Relaxed surfaces of GdVO3 (Pnma)

Miller indices refer to the conventional cell with roughly a = 5.7 Å, b = 7.6 Å, c = 5.3 Å. A slab's termination, or an adsorbate's site, needn't be the most stable one. Unless it was free, the lattice is the bulk crystal's, which may come from another functional.

A (100) slab with H added as an adsorbate (8 Gd, 1 H, 24 O and 8 V atoms, net moment 39 μB), relaxed in r2SCAN+U with the first 12 atoms held:
41
Lattice="5.3308 0 0 0 7.59 0 0 0 26.1189" pbc="T T F"
O 1.758 3.956 6.658
O 1.757 7.432 6.657
O 4.811 5.693 7.246
Gd 2.573 1.899 7.31
V 0.127 3.909 7.573
V 0.127 7.478 7.572
O 0.408 1.898 7.706
Gd 2.654 5.694 7.843
O 3.737 0.393 8.632
O 3.737 3.405 8.633
O 0.998 4.199 9.333
O 0.998 7.188 9.333
Gd 5.152 1.9 9.975
O 3.204 5.694 10.138
V 2.636 3.816 10.373
V 2.632 7.577 10.363
O 2.066 1.904 10.524
Gd 0.047 5.694 10.82
O 4.215 0.408 11.483
O 4.222 3.392 11.501
O 1.556 4.201 12.143
O 1.547 7.198 12.123
Gd 2.717 1.903 12.792
O 4.72 5.688 13.076
V 5.282 0.027 13.251
V 5.309 3.776 13.28
O 0.566 1.901 13.518
Gd 2.476 5.727 13.629
O 3.659 0.43 14.289
O 3.684 3.327 14.331
O 1.105 4.183 15.015
O 1.044 7.2 14.973
Gd 5.287 1.846 15.797
O 3.194 5.679 15.863
V 2.832 0.044 16.086
V 2.869 3.811 16.061
Gd 5.329 5.758 16.359
O 2.157 1.974 16.708
O 4.438 3.624 17.022
O 4.547 0.184 17.082
H 2.384 1.993 17.645

A (100) slab with H added as an adsorbate (8 Gd, 1 H, 24 O and 8 V atoms, net moment 39 μB), relaxed in r2SCAN+U with the first 12 atoms held:
41
Lattice="5.3308 0 0 0 7.59 0 0 0 26.1189" pbc="T T F"
O 1.758 3.956 6.658
O 1.757 7.432 6.657
O 4.811 5.693 7.246
Gd 2.573 1.899 7.31
V 0.127 3.909 7.573
V 0.127 7.478 7.572
O 0.408 1.898 7.706
Gd 2.654 5.694 7.843
O 3.737 0.393 8.632
O 3.737 3.405 8.633
O 0.998 4.199 9.333
O 0.998 7.188 9.333
Gd 5.149 1.9 9.983
O 3.201 5.695 10.141
V 2.636 3.809 10.372
V 2.631 7.586 10.363
O 2.057 1.904 10.553
Gd 0.045 5.693 10.808
O 4.202 0.414 11.497
O 4.215 3.386 11.51
O 1.556 4.206 12.117
O 1.541 7.19 12.099
Gd 2.723 1.905 12.84
O 4.73 5.685 13.07
V 5.284 0.022 13.255
V 5.316 3.784 13.274
O 0.554 1.901 13.534
Gd 2.483 5.741 13.536
O 3.672 0.356 14.318
O 3.707 3.365 14.333
O 1.218 4.309 14.941
O 1.081 7.119 14.912
Gd 5.232 1.822 15.829
V 2.745 0.015 16.089
V 2.725 3.654 16.054
O 2.184 1.905 16.301
Gd 0.109 5.725 16.4
O 4.433 3.761 16.893
O 4.527 0.053 17.007
O 2.35 5.704 17.073
H 2.806 5.691 17.922

A (100) slab with H added as an adsorbate (8 Gd, 1 H, 24 O and 8 V atoms, net moment 39 μB), relaxed in r2SCAN+U with the first 12 atoms held:
41
Lattice="5.3308 0 0 0 7.59 0 0 0 26.1189" pbc="T T F"
O 1.758 3.956 6.658
O 1.757 7.432 6.657
O 4.811 5.693 7.246
Gd 2.573 1.899 7.31
V 0.127 3.909 7.573
V 0.127 7.478 7.572
O 0.408 1.898 7.706
Gd 2.654 5.694 7.843
O 3.737 0.393 8.632
O 3.737 3.405 8.633
O 0.998 4.199 9.333
O 0.998 7.188 9.333
Gd 5.156 1.896 9.973
O 3.203 5.693 10.139
V 2.635 3.814 10.368
V 2.635 7.572 10.37
O 2.071 1.898 10.534
Gd 0.053 5.698 10.818
O 4.221 0.401 11.482
O 4.221 3.39 11.485
O 1.562 4.2 12.137
O 1.562 7.183 12.141
Gd 2.723 1.889 12.802
O 4.724 5.68 13.087
V 5.295 3.777 13.23
V 5.279 0.018 13.253
O 0.542 1.902 13.456
Gd 2.487 5.701 13.661
O 3.677 0.387 14.312
O 3.677 3.376 14.314
O 1.06 4.153 14.989
O 0.979 7.207 15.001
Gd 0.007 1.955 15.72
O 3.094 5.669 15.914
V 2.698 0.12 16.042
V 2.784 3.672 16.092
Gd 5.23 5.624 16.255
O 2.106 1.959 16.493
O 4.454 3.614 17.003
O 4.545 0.218 17.209
H 4.381 0.575 18.086

A (100) slab (8 Gd, 24 O and 8 V atoms, net moment 40 μB), relaxed in r2SCAN+U with the first 12 atoms held:
40
Lattice="5.3308 0 0 0 7.59 0 0 0 26.1189" pbc="T T F"
O 1.758 3.956 6.658
O 1.757 7.432 6.657
O 4.811 5.693 7.246
Gd 2.573 1.899 7.31
V 0.127 3.909 7.573
V 0.127 7.478 7.572
O 0.408 1.898 7.706
Gd 2.654 5.694 7.843
O 3.737 0.393 8.632
O 3.737 3.405 8.633
O 0.998 4.199 9.333
O 0.998 7.188 9.333
Gd 5.155 1.899 9.975
O 3.201 5.694 10.141
V 2.635 3.814 10.368
V 2.634 7.574 10.367
O 2.072 1.899 10.528
Gd 0.049 5.693 10.818
O 4.221 0.402 11.486
O 4.221 3.395 11.486
O 1.556 4.197 12.133
O 1.556 7.19 12.133
Gd 2.714 1.898 12.801
O 4.737 5.694 13.091
V 5.3 0.018 13.251
V 5.3 3.779 13.251
O 0.536 1.899 13.478
Gd 2.489 5.694 13.644
O 3.664 0.404 14.286
O 3.664 3.393 14.286
O 1.073 4.189 14.985
O 1.072 7.2 14.986
Gd 5.318 1.898 15.777
O 3.073 5.694 15.913
V 2.792 0.113 16.046
V 2.792 3.684 16.046
Gd 5.238 5.694 16.307
O 2.146 1.899 16.373
O 4.424 0.16 16.96
O 4.423 3.638 16.96
